Relaxed surfaces of GaVGe14O32 (Cm)

Miller indices refer to the conventional cell with roughly a = 12.5 Å, b = 12.5 Å, c = 5.7 Å, beta = 90.0°. A slab's termination, or an adsorbate's site, needn't be the most stable one. Unless it was free, the lattice is the bulk crystal's, which may come from another functional.

A (010) slab (2 Ga, 28 Ge, 64 O and 2 V atoms), relaxed in r2SCAN+rVV10 with the first 40 atoms held:
96
Lattice="5.7506 0 0 -0.0014 12.5429 0 0 0 26.3197" pbc="T T F"
Ge 0.003 0.009 11.612
Ge 2.866 0.014 11.612
O 2.876 1.907 11.612
O 5.744 1.882 11.612
Ge 1.425 3.099 11.612
Ge 4.319 3.099 11.612
O 2.875 4.299 11.612
O 5.745 4.264 11.612
Ge 2.874 6.161 11.612
Ga 5.746 6.174 11.612
O 2.873 8.268 11.612
O 5.749 8.293 11.612
V 1.43 9.263 11.612
Ge 4.306 9.572 11.612
O 0.027 10.675 11.612
O 2.834 10.671 11.612
O 1.435 0.024 12.827
O 1.483 6.284 12.83
O 4.261 6.288 12.831
O 4.309 12.541 12.823
O 1.435 3.127 13.513
O 4.31 3.127 13.52
O 1.433 9.394 13.508
O 4.31 9.419 13.489
Ge 1.441 0.004 14.735
Ge 4.304 0.003 14.734
O 2.874 1.232 14.7
O 5.746 1.223 14.738
Ge 2.875 3.136 14.706
Ge 5.745 3.138 14.705
O 2.87 5.041 14.745
O -0.001 5.051 14.712
Ge 1.441 6.275 14.699
Ge 4.303 6.274 14.699
O 2.873 7.504 14.733
O 5.746 7.494 14.695
Ge 2.874 9.408 14.727
Ge 5.745 9.409 14.729
O -0.002 11.322 14.721
O 2.869 11.312 14.688
O 1.432 3.138 7.267
O 4.313 3.139 7.265
O 1.431 9.413 7.276
O 4.313 9.41 7.264
O 2.875 1.142 8.308
O 5.746 1.142 8.314
Ge 2.873 3.135 8.336
Ge 5.747 3.136 8.344
O 2.873 5.118 8.317
O 2.871 7.447 8.321
Ge 2.878 9.402 8.325
Ge 5.741 9.402 8.335
O 5.747 5.122 8.364
O 5.748 7.444 8.375
O 0 11.364 8.37
O 2.868 11.363 8.363
Ge 1.436 0 8.595
Ge 1.442 6.27 8.617
Ge 4.302 6.274 8.618
Ge 4.309 12.537 8.598
O 1.438 3.108 9.703
O 4.306 3.108 9.701
O 1.437 9.389 9.734
O 4.307 9.426 9.722
O 1.438 0.025 10.393
O 4.307 0.003 10.398
O 1.485 6.291 10.398
O 4.26 6.299 10.399
O 4.315 3.161 15.925
O 1.432 9.416 15.933
O 4.311 9.417 15.924
O 1.432 3.092 15.96
O 1.475 0.034 16.589
O 4.31 6.248 16.6
O 1.437 6.299 16.599
O 4.267 12.527 16.596
V 1.437 2.943 17.735
Ge 4.317 3.341 17.718
Ge 1.427 9.382 17.744
Ge 4.315 9.401 17.741
O 5.736 8.212 17.928
O 2.95 2.076 17.959
O 5.685 2.088 18.008
O 0.069 4.35 17.96
O 2.809 4.339 17.98
Ge 0.012 6.283 17.965
Ge 2.86 6.282 17.97
O 2.882 8.241 17.973
O 2.865 10.548 18
Ge 2.875 12.491 17.955
Ga 5.744 12.501 18.008
O 0.001 10.514 18.068
O 1.504 0.149 19.048
O 4.312 6.241 19.033
O 4.242 0.082 19.077
O 1.436 6.33 19.055

A (010) slab (3 Ga, 42 Ge, 96 O and 3 V atoms), relaxed in r2SCAN+rVV10 with the first 56 atoms held:
144
Lattice="5.7506 0 0 -0.0014 12.5429 0 0 0 32.5288" pbc="T T F"
O 1.435 0.024 12.827
O 1.483 6.284 12.83
O 4.261 6.288 12.831
O 4.309 12.541 12.823
O 1.435 3.127 13.513
O 4.31 3.127 13.52
O 1.433 9.394 13.508
O 4.31 9.419 13.489
Ge 1.441 0.004 14.735
Ge 4.304 0.003 14.734
O 2.874 1.232 14.7
O 5.746 1.223 14.738
Ge 2.875 3.136 14.706
Ge 5.745 3.138 14.705
O 2.87 5.041 14.745
O -0.001 5.051 14.712
Ge 1.441 6.275 14.699
Ge 4.303 6.274 14.699
O 2.873 7.504 14.733
O 5.746 7.494 14.695
Ge 2.874 9.408 14.727
Ge 5.745 9.409 14.729
O -0.002 11.322 14.721
O 2.869 11.312 14.688
O 1.434 3.122 15.925
O 4.311 3.148 15.944
O 1.434 9.398 15.921
O 4.309 9.398 15.913
O 1.484 0.012 16.603
O 4.262 0.016 16.603
O 1.434 6.295 16.606
O 4.309 6.27 16.61
O 2.873 1.997 17.821
O 5.75 2.021 17.821
V 1.431 2.991 17.821
Ge 4.307 3.301 17.821
O 0.028 4.403 17.821
O 2.835 4.399 17.821
Ge 0.002 6.28 17.821
Ge 2.866 6.285 17.821
O 2.875 8.178 17.821
O 5.743 8.154 17.821
Ge 1.425 9.37 17.821
Ge 4.318 9.371 17.821
O 5.745 10.536 17.821
O 2.874 10.57 17.821
Ge 2.874 12.433 17.821
Ga 5.745 12.446 17.821
O 1.484 0.012 19.039
O 4.262 0.016 19.04
O 1.434 6.295 19.036
O 4.309 6.27 19.032
O 1.434 3.122 19.717
O 4.311 3.148 19.698
O 1.434 9.398 19.722
O 4.309 9.398 19.729
O 1.432 3.135 7.227
O 4.314 3.134 7.225
O 1.431 9.408 7.246
O 4.313 9.407 7.208
O 2.874 1.136 8.309
O 5.747 1.136 8.317
Ge 2.873 3.129 8.291
Ge 5.747 3.13 8.299
O 2.874 5.113 8.322
O 2.871 7.447 8.328
Ge 2.889 9.398 8.275
Ge 5.731 9.398 8.284
O 5.746 5.117 8.366
O -0.001 7.445 8.377
O 0 11.354 8.378
O 2.869 11.354 8.368
Ge 1.443 6.265 8.645
Ge 4.303 6.271 8.649
Ge 1.435 12.537 8.628
Ge 4.308 12.533 8.631
O 1.44 3.1 9.661
O 4.305 3.1 9.659
O 1.438 9.392 9.705
O 4.306 9.414 9.679
O 1.44 0.021 10.417
O 4.305 0.006 10.42
O 1.483 6.289 10.418
O 4.263 6.297 10.421
Ge 1.426 3.097 11.536
Ge 4.318 3.097 11.531
V 1.429 9.271 11.514
O 2.875 1.89 11.61
O 5.745 1.864 11.604
O 2.874 4.312 11.596
O 5.746 4.27 11.592
O 2.869 8.245 11.6
O 0.001 8.279 11.595
Ge 4.304 9.546 11.564
O 0.016 10.688 11.59
O 2.843 10.682 11.595
Ge 0.002 0.004 11.667
Ge 2.868 0.01 11.67
Ge 2.874 6.169 11.664
Ga 5.746 6.172 11.672
O 5.745 1.239 20.902
O 2.877 1.251 20.942
Ge 2.874 3.146 20.894
Ge 5.746 3.144 20.892
O 0 5.04 20.916
O 2.867 5.032 20.887
O 2.874 7.525 20.91
O 5.744 7.517 20.939
Ge 2.885 9.402 20.865
Ge 5.735 9.405 20.862
O 0.008 11.298 20.916
O 2.86 11.285 20.95
Ge 1.442 0.008 20.962
Ge 4.304 0 20.963
Ge 1.438 6.276 21.002
Ge 4.304 6.271 21.014
O 1.432 3.152 22.118
O 4.313 3.154 22.11
O 4.315 9.427 22.119
O 1.43 9.363 22.157
O 1.438 0.024 22.83
O 1.473 6.309 22.831
O 4.269 6.253 22.842
O 4.309 12.515 22.828
Ge 1.428 3.109 23.924
Ge 4.318 3.123 23.919
V 1.436 9.229 23.906
Ge 4.315 9.604 23.905
O 5.739 1.934 24.121
Ge 0.012 0.01 24.204
Ge 2.862 0.009 24.207
O 2.882 1.964 24.161
O 2.869 4.27 24.201
Ge 2.876 6.208 24.217
O 2.934 8.347 24.173
O 5.699 8.359 24.211
O 0.057 10.625 24.169
O 2.817 10.615 24.183
O 0.001 4.236 24.261
Ga -0.001 6.221 24.267
O 1.437 0.056 25.287
O 1.505 6.378 25.301
O 4.246 6.351 25.321
O 4.31 12.526 25.265
